Relaxed surfaces of Ta4CoMg6LiO18 (P3)

Miller indices refer to the conventional cell with roughly a = 5.1 Å, c = 13.9 Å. A slab's termination, or an adsorbate's site, needn't be the most stable one. Unless it was free, the lattice is the bulk crystal's, which may come from another functional.

A (10-10) slab (3 Co, 3 Li, 18 Mg, 54 O and 12 Ta atoms), relaxed in r2SCAN+rVV10 with the first 30 atoms held:
90
Lattice="5.103 0 0 0 13.8196 0 0 0 26.8361" pbc="T T F"
O 0.903 1.134 11.908
O 0.752 5.707 11.882
O 4.417 12.797 11.869
Mg 2.551 2.62 11.953
Mg 2.551 6.712 11.953
O 4.144 8.087 12.012
Mg 2.551 9.591 11.953
Mg 2.551 13.581 11.953
O 4.367 3.391 12.154
O 0.772 10.432 12.176
O 1.703 8.087 13.302
O 3.337 1.134 13.402
Ta 0 1.895 13.426
O 1.469 3.391 13.424
Ta 0 4.92 13.426
Ta 0 8.926 13.426
O 3.635 10.432 13.382
Ta 0 11.843 13.426
O 3.39 5.707 13.546
O 1.691 12.797 13.609
O 4.37 3.391 14.699
O 0.696 10.432 14.718
O 0.961 5.707 14.849
O 4.098 12.797 14.798
Co 2.551 0.079 14.899
Mg 2.551 4.233 14.899
Mg 2.551 7.15 14.899
Li 2.551 11.074 14.899
O 0.863 1.134 14.967
O 4.358 8.087 14.962
O 3.518 5.709 7.431
O 1.311 8.275 7.537
O 1.642 12.714 7.511
O 3.793 1.308 7.561
O 1.883 3.352 7.723
Mg 0.017 6.762 7.708
O 3.26 10.441 7.715
Mg 0.102 2.684 7.775
Mg 4.988 9.657 7.776
Mg 5.092 13.631 7.787
O 4.137 8.089 8.82
Ta 2.656 4.935 8.855
Ta 2.463 11.873 8.939
O 0.902 1.132 9.003
Ta 2.666 1.931 9.003
Ta 2.424 8.941 8.983
O 4.091 3.459 9.077
O 0.924 5.727 9.078
O 1.012 10.458 9.05
O 4.169 12.797 9.243
O 1.879 3.384 10.263
O 3.196 10.358 10.252
O 3.528 5.736 10.375
O 1.539 12.784 10.419
Co 0.011 0.08 10.516
Mg 0.08 4.28 10.506
Mg 5.056 7.143 10.493
O 1.752 8.061 10.52
Li 5.021 11.118 10.531
O 3.454 1.148 10.581
O 3.455 1.123 16.34
Mg 0.068 2.588 16.32
O 3.352 5.701 16.334
O 1.857 12.794 16.269
Mg 5.102 13.572 16.296
Mg 0.034 6.72 16.36
Mg 5.046 9.552 16.363
O 1.58 8.07 16.497
O 1.859 3.427 16.604
O 3.27 10.419 16.565
O 0.832 1.098 17.775
O 4.092 3.347 17.779
O 4.174 8.035 17.769
O 1.032 10.381 17.795
Ta 2.501 11.763 17.806
Ta 2.636 1.894 17.94
Ta 2.673 4.894 17.896
O 4.248 12.729 17.949
Ta 2.464 8.884 18.04
O 0.953 5.683 18.05
Co 0.037 0.032 19.007
O 1.885 3.351 19.135
Mg 0.117 4.114 19.112
O 3.243 10.436 19.101
Li 5.031 11.087 19.086
Mg 5.091 7.062 19.161
O 1.399 12.687 19.157
O 3.661 1.104 19.26
O 3.796 5.507 19.329
O 1.633 8.025 19.433

A (10-12) slab (3 Co, 3 Li, 18 Mg, 54 O and 12 Ta atoms), relaxed in r2SCAN+rVV10 with the first 35 atoms held:
90
Lattice="5.103 0 0 0 16.4043 0 0 0 27.3419" pbc="T T F"
O 1.691 10.682 11.445
Mg 0 0.391 11.639
Li 2.551 8.535 11.602
Mg 0 6.492 12.044
Mg 2.551 14.643 12.012
O 3.512 1.66 12.392
O 4.255 4.498 12.371
O 4.098 10.041 12.446
O 3.337 12.61 12.432
O 4.367 15.184 12.597
O 3.323 7.08 12.686
Ta 2.551 5.139 12.927
Ta 0 13.238 12.862
Co 2.551 10.915 13.124
Mg 0 2.849 13.211
O 0.752 0.877 13.615
O 1.084 6.43 13.702
O 1.865 9.238 13.702
O 0.863 11.767 13.75
O 1.469 14.5 13.666
O 1.807 3.604 13.77
Mg 2.551 1.686 14.216
Mg 0 9.854 14.194
Ta 2.551 7.596 14.499
Ta 0 15.787 14.491
O 4.37 13.813 14.74
O 3.248 5.71 14.827
O 3.455 11.034 14.896
O 4.144 2.812 15.007
O 3.39 16.385 15.017
O 4.242 8.301 15.168
Li 0 6.154 15.325
Mg 2.551 14.414 15.362
Mg 0 12.262 15.735
Mg 2.551 4.111 15.767
O 4.158 7.678 7.585
O 3.518 15.733 7.577
Mg 5.076 0.212 8.329
Mg 2.592 8.533 8.355
O 1.708 6.721 8.612
O 0.83 14.776 8.758
O 1.678 1.022 8.86
O 0.924 9.369 8.962
Ta 0.051 7.498 9.094
Ta 2.52 15.63 9.097
Mg 2.636 5.321 9.615
Co 5.046 13.374 9.626
O 4.011 0.469 9.948
O 3.256 3.337 9.874
O 4.435 5.913 9.98
O 3.664 8.816 9.957
O 4.459 11.618 9.959
O 3.333 14.009 9.993
Mg 5.017 4.051 10.622
Mg 2.668 12.169 10.615
Ta 2.564 1.767 10.702
Ta 0.023 9.912 10.763
O 0.696 8.077 11.122
O 1.832 16.193 11.062
O 0.841 2.375 11.23
O 0.973 13.357 11.17
O 1.574 5.171 11.268
O 1.693 2.097 16.111
O 1.555 7.74 16.149
O 0.787 10.261 16.137
O 0.967 15.7 16.107
O 0.761 4.693 16.302
O 1.813 12.852 16.289
Co 5.057 8.573 16.729
Ta 2.533 10.912 16.691
Mg 2.671 0.541 16.802
Ta 5.082 2.812 16.762
O 3.664 4.047 17.41
O 4.46 6.971 17.371
O 3.459 9.39 17.416
O 4.005 12.168 17.38
O 3.228 15.013 17.389
O 4.434 1.141 17.535
Mg 2.676 7.487 17.824
Mg 5.019 15.65 17.82
Ta 0.118 5.321 18.313
Ta 2.504 13.452 18.281
O 1.679 11.538 18.428
O 0.878 3.494 18.479
O 1.686 6.212 18.789
O 0.841 14.189 18.769
Mg 5.072 12.363 19.034
Li 2.65 4.39 19.071
O 4.166 5.319 19.769
O 3.504 13.229 19.779

A (0001) slab (1 Co, 1 Li, 6 Mg, 18 O and 4 Ta atoms), relaxed in r2SCAN+rVV10 with the first 10 atoms held:
30
Lattice="5.103 0 0 -2.5515 4.4193 0 0 0 28.2807" pbc="T T F"
Ta 0 0 12.143
O -0.686 1.556 13.097
O 1.547 3.047 13.097
O -0.86 4.235 13.097
Mg 2.551 1.473 13.88
Co 0 2.946 14.198
O 3.337 0.024 15.253
O 0.903 1.518 15.253
O 3.414 2.878 15.253
Ta 0 0 16.014
Mg 0 2.946 8.052
O 1.668 0.13 8.409
O 4.157 1.38 8.409
O 1.829 2.91 8.409
Ta 0 0 9.248
Mg 2.551 1.473 9.771
O 3.619 0.05 10.757
O 0.786 1.26 10.757
O 3.25 3.109 10.757
Li 0 2.946 11.444
Mg 2.551 1.473 16.686
O 1.488 0.009 17.526
O 4.351 1.284 17.526
O 1.815 3.126 17.526
Mg 0 2.946 18.48
Ta 0 0 19.013
O 0.722 1.511 19.854
O -1.604 3.038 19.854
O 0.882 4.289 19.854
Mg 2.551 1.473 20.227

A (10-11) slab (3 Co, 3 Li, 18 Mg, 54 O and 12 Ta atoms), relaxed in r2SCAN+rVV10 with the first 42 atoms held:
90
Lattice="5.103 0 0 2.5515 14.509 0 0 0 29.505" pbc="T T F"
Ta 5.103 1.994 12.041
Co 5.103 11.443 11.97
Mg 2.551 6.892 12.06
O 3.39 2.707 12.395
O 3.414 12.427 12.356
O 5.875 7.624 12.53
O 4.37 0.15 12.788
O 1.703 5.048 12.888
O 4.417 9.971 12.958
Mg 2.551 0.891 13.235
Ta 5.103 5.81 13.261
Mg 2.551 10.692 13.276
O 0.961 2.31 13.636
O 3.635 7.257 13.678
O 6.006 12.013 13.651
Mg 2.551 3.67 14.123
Ta 5.103 8.588 14.15
Mg 2.551 13.415 14.147
O 4.358 4.543 14.469
O 1.691 9.441 14.615
O 4.367 14.088 14.573
O 3.304 1.868 15.02
O 5.799 6.85 14.951
O 3.337 11.558 15.075
Li 2.551 7.407 15.318
Ta 5.103 12.276 15.329
Mg 5.103 2.803 15.393
O 4.098 9.079 15.748
O 6.572 13.701 15.783
O 1.593 4.095 15.869
Co 2.551 10.097 16.179
Ta 2.551 0.648 16.25
Mg 5.103 5.545 16.27
O 0.838 1.361 16.604
O 5.966 11.081 16.565
O 3.323 6.278 16.739
O 4.37 13.313 16.997
O 4.255 3.702 17.097
O 1.865 8.625 17.167
Mg 2.551 14.054 17.444
Ta 2.551 4.464 17.47
Mg 5.103 9.346 17.485
O 1.616 6.87 7.469
Mg 5.15 7.882 7.991
O 3.47 8.846 8.348
O 4.267 6.172 8.68
O 6.801 11.121 8.774
Ta 2.622 7.067 8.98
Mg 5.117 11.894 9.265
O 6.197 8.478 9.514
O 3.773 13.441 9.53
Ta 2.491 9.853 9.88
Mg 5.199 5.127 10.013
Mg 2.623 0.177 10.164
O 1.905 5.725 10.223
O 4.383 0.863 10.367
O 4.183 10.735 10.459
O 3.252 8.106 10.745
O 0.71 3.272 10.826
O 5.981 12.876 10.838
Li 5.055 8.778 11.101
Ta 2.645 13.626 11.056
Mg 2.469 4.159 11.315
O 1.484 0.588 11.623
O 6.641 10.38 11.556
O 4.141 5.372 11.678
O 3.524 1.023 17.839
O 1.056 5.875 17.878
O 3.421 10.685 17.914
Mg 5.199 2.307 18.18
Mg 5.117 12.063 18.341
Ta 2.469 7.216 18.405
O 1.858 3.132 18.677
O 4.228 8.086 18.805
O 6.903 12.822 18.77
O 3.25 5.564 19.13
O 5.907 10.239 19.246
O 0.664 0.68 19.268
Li 5.016 6.214 19.307
Mg 2.461 1.36 19.494
Ta 2.591 11.047 19.653
O 1.365 7.713 19.898
O 4.016 12.473 19.957
Co 5.084 8.9 20.14
Ta 2.49 13.899 20.531
O 3.613 9.854 20.661
O 3.39 0.254 20.821
O 6.783 12.101 21.168
Mg 5.068 13.044 21.519
O 3.503 14.071 22.033

A (10-14) slab (4 Co, 4 Li, 24 Mg, 72 O and 16 Ta atoms), relaxed in r2SCAN+rVV10 with the first 54 atoms held:
120
Lattice="5.103 0 0 0 22.438 0 0 0 25.8787" pbc="T T F"
O 3.304 1.249 11.047
O 1.818 20.042 10.957
O 1.703 5.078 11.075
O 3.248 8.888 11.072
O 3.337 16.192 11.102
O 1.865 12.589 11.181
Co 2.551 14.363 11.193
Mg 2.551 3.243 11.32
Mg 2.551 7.067 11.428
Ta 2.551 10.776 11.388
Mg 2.551 18.249 11.381
Ta 2.551 21.986 11.377
Li 0 9.141 11.689
Ta 0 16.642 11.716
Mg 0 20.403 11.743
Ta 0 5.498 11.812
Mg 0 13.007 11.85
Mg 0 1.813 11.882
O 4.358 3.77 12.097
O 0.863 14.959 12.066
O 4.367 18.565 12.112
O 0.838 22.377 12.072
O 0.772 7.409 12.229
O 4.242 11.219 12.253
O 3.455 13.887 12.904
O 1.469 17.565 12.894
O 3.512 21.35 12.874
O 1.593 2.613 13.002
O 3.635 6.459 12.971
O 1.547 10.282 12.985
O 4.37 16.56 13.679
O 4.255 1.596 13.797
O 0.696 5.406 13.794
O 0.785 12.71 13.824
O 0.752 20.206 13.769
O 4.417 9.108 13.903
Co 0 10.881 13.915
Mg 0 22.2 14.042
Mg 0 3.586 14.15
Ta 0 7.294 14.11
Mg 0 14.768 14.102
Ta 0 18.505 14.099
Li 2.551 5.66 14.411
Ta 2.551 13.16 14.438
Ta 2.551 2.016 14.534
Mg 2.551 16.921 14.465
Mg 2.551 9.525 14.572
Mg 2.551 20.769 14.604
O 1.807 0.288 14.819
O 3.414 11.477 14.788
O 1.815 15.083 14.834
O 3.39 18.895 14.793
O 3.323 3.928 14.95
O 1.691 7.737 14.975
O 1.395 2.375 7.489
O 3.682 20.673 7.569
O 1.663 9.799 7.666
O 4.843 12.997 7.785
O 4.277 1.261 8.263
O 0.531 4.896 8.343
O 4.274 8.521 8.317
O 4.368 16.034 8.267
O 1.004 19.278 8.31
Mg 4.953 21.947 8.531
Ta 0.076 2.971 8.614
Mg 0.042 10.352 8.59
Co 5.07 17.909 8.64
Mg 0.022 6.768 8.738
Ta 0.026 14.4 8.844
Mg 2.522 1.609 8.916
Li 3.019 12.546 8.871
Ta 2.6 20.218 8.928
Ta 2.591 8.993 9.013
Mg 2.355 5.175 9.186
Mg 2.662 16.483 9.207
O 1.755 22.01 9.239
O 3.334 3.511 9.299
O 1.861 7.232 9.253
O 1.871 14.603 9.294
O 3.378 18.324 9.327
O 3.466 10.908 9.512
O 0.93 17.164 10.097
O 0.952 2.437 10.2
O 1.11 10.02 10.244
O 4.025 21.047 10.165
O 4.115 6.162 10.338
O 4.127 13.768 10.296
O 0.94 10.503 15.526
O 0.956 17.799 15.547
O 3.965 14.072 15.595
O 1.012 3.208 15.712
O 4.175 6.699 15.715
O 4.151 21.51 15.669
Mg 5.075 4.941 16.374
O 3.114 1.838 16.549
Co 2.618 7.213 16.467
O 1.676 13.08 16.459
O 1.704 20.45 16.526
O 3.385 9.008 16.604
O 3.197 16.778 16.576
O 1.776 5.685 16.712
Mg 2.727 18.824 16.719
Ta 2.455 15.025 16.898
Ta 4.918 10.073 16.98
Mg 2.462 22.429 16.962
Ta 2.494 3.616 17.129
Mg 2.319 11.348 17.076
Mg 5.023 17.208 17.178
Mg 4.95 13.587 17.288
Ta 4.971 21.007 17.291
O 4.194 11.675 17.531
O 0.766 15.471 17.563
O 4.539 19.058 17.573
O 0.734 0.153 17.816
O 4.029 4.368 17.811
O 1.204 9.915 18.109
Li 0.141 1.928 18.166
O 3.423 14.363 18.263
O 3.535 21.51 18.356
O 1.481 3.174 18.521

A (10-13) slab (4 Co, 4 Li, 24 Mg, 72 O and 16 Ta atoms), relaxed in r2SCAN+rVV10 with the first 60 atoms held:
120
Lattice="5.103 0 0 2.5515 19.1508 0 0 0 29.7383" pbc="T T F"
O 4.242 6.048 11.863
O 3.455 8.782 12.128
O 5.855 15.159 12.086
Mg 5.103 17.172 12.074
Ta 5.103 0.323 12.24
O 0.772 2.274 12.381
O 4.37 11.538 12.516
O 1.547 5.225 12.721
Ta 5.103 13.523 12.655
Mg 2.551 15.835 12.833
O 6.91 17.804 12.768
O 5.888 7.748 13.206
Mg 5.103 9.824 13.19
Mg 2.551 12.007 13.243
O 3.635 1.439 13.251
O 3.39 14.007 13.287
Co 5.103 5.95 13.556
O 4.417 4.193 13.797
Ta 2.551 8.28 13.75
O 4.144 16.787 13.828
O 1.815 10.24 13.869
O 0.696 0.514 14.215
O 6.064 13.105 14.228
Ta 5.103 2.427 14.259
O 3.414 6.664 14.336
Mg 2.551 4.701 14.399
Li 2.551 0.852 14.79
O 4.021 9.361 14.785
O 6.806 15.894 14.759
Mg 2.551 17.913 14.826
O 1.691 2.989 15.052
O 0.903 5.722 15.317
O 3.304 12.1 15.275
Mg 2.551 14.113 15.263
Ta 5.103 16.414 15.429
O 5.875 18.365 15.57
O 1.818 8.479 15.705
Ta 2.551 10.463 15.844
O 4.098 2.166 15.91
Mg 5.103 12.776 16.022
O 4.358 14.744 15.957
O 3.337 4.688 16.396
Mg 2.551 6.764 16.379
Mg 5.103 8.948 16.432
O 3.635 17.53 16.44
O 5.941 10.948 16.476
Co 2.551 2.891 16.745
Ta 5.103 5.221 16.939
O 1.865 1.134 16.986
O 6.696 13.727 17.017
O 4.367 7.181 17.058
O 3.512 10.046 17.417
O 5.799 16.605 17.404
Ta 5.103 18.519 17.448
O 0.863 3.605 17.525
Mg 5.103 1.642 17.588
O 4.255 12.834 17.948
O 1.469 6.302 17.974
Mg 5.103 14.854 18.015
Li 2.551 16.944 17.979
O 1.551 4.114 7.447
O 4.235 2.971 8.337
Mg 5.083 4.785 8.39
O 3.515 17.692 8.629
Ta 2.518 3.475 8.845
O 5.977 11.861 9.014
O 3.363 5.38 9.183
O 7.018 14.808 9.151
O 1.774 1.784 9.503
Ta 2.469 16.557 9.597
Mg 4.851 18.961 9.604
Mg 2.435 12.793 9.844
O 3.294 10.754 9.999
Mg 5.058 2.441 10.069
O 1.046 4.391 10.097
O 5.887 17.205 10.064
Mg 5.201 15.004 10.152
Ta 5.04 11.362 10.483
O 4.14 0.765 10.647
O 1.886 7.244 10.628
Co 2.498 9.13 10.557
O 4.256 13.35 10.578
O 3.401 3.543 10.948
Ta 2.576 5.497 11.035
O 5.782 9.621 10.981
O 3.56 16.15 11.046
Mg 5.172 7.743 11.345
O 4.229 18.956 11.503
Mg 2.578 1.868 11.65
O 6.532 12.466 11.566
Li 5.108 4.185 11.898
O 6.859 19.078 18.094
O 3.493 2.682 18.403
Mg 5.216 11.137 18.352
O 5.753 9.113 18.514
O 3.304 15.312 18.645
Ta 2.527 13.364 18.745
O 4.31 5.423 18.903
Ta 5.048 7.383 19.122
Mg 2.448 9.588 19.095
O 4.085 18.327 19.059
O 1.903 11.563 19.156
O 6.206 14.441 19.607
O 0.749 1.611 19.653
Mg 5.102 3.746 19.684
Mg 2.442 5.916 19.737
O 3.369 7.963 19.708
Co 7.555 19.071 19.765
Ta 2.653 2.378 20.08
O 6.976 17.333 20.059
O 1.79 4.08 20.187
O 3.403 0.515 20.526
O 3.419 13.735 20.542
O 0.94 6.959 20.555
Ta 2.645 15.577 20.712
Mg 5.207 17.798 20.671
O 3.97 3.06 21.116
Li 5.177 14.494 21.302
O 4.217 16.339 21.352
O 6.692 15.292 22.144
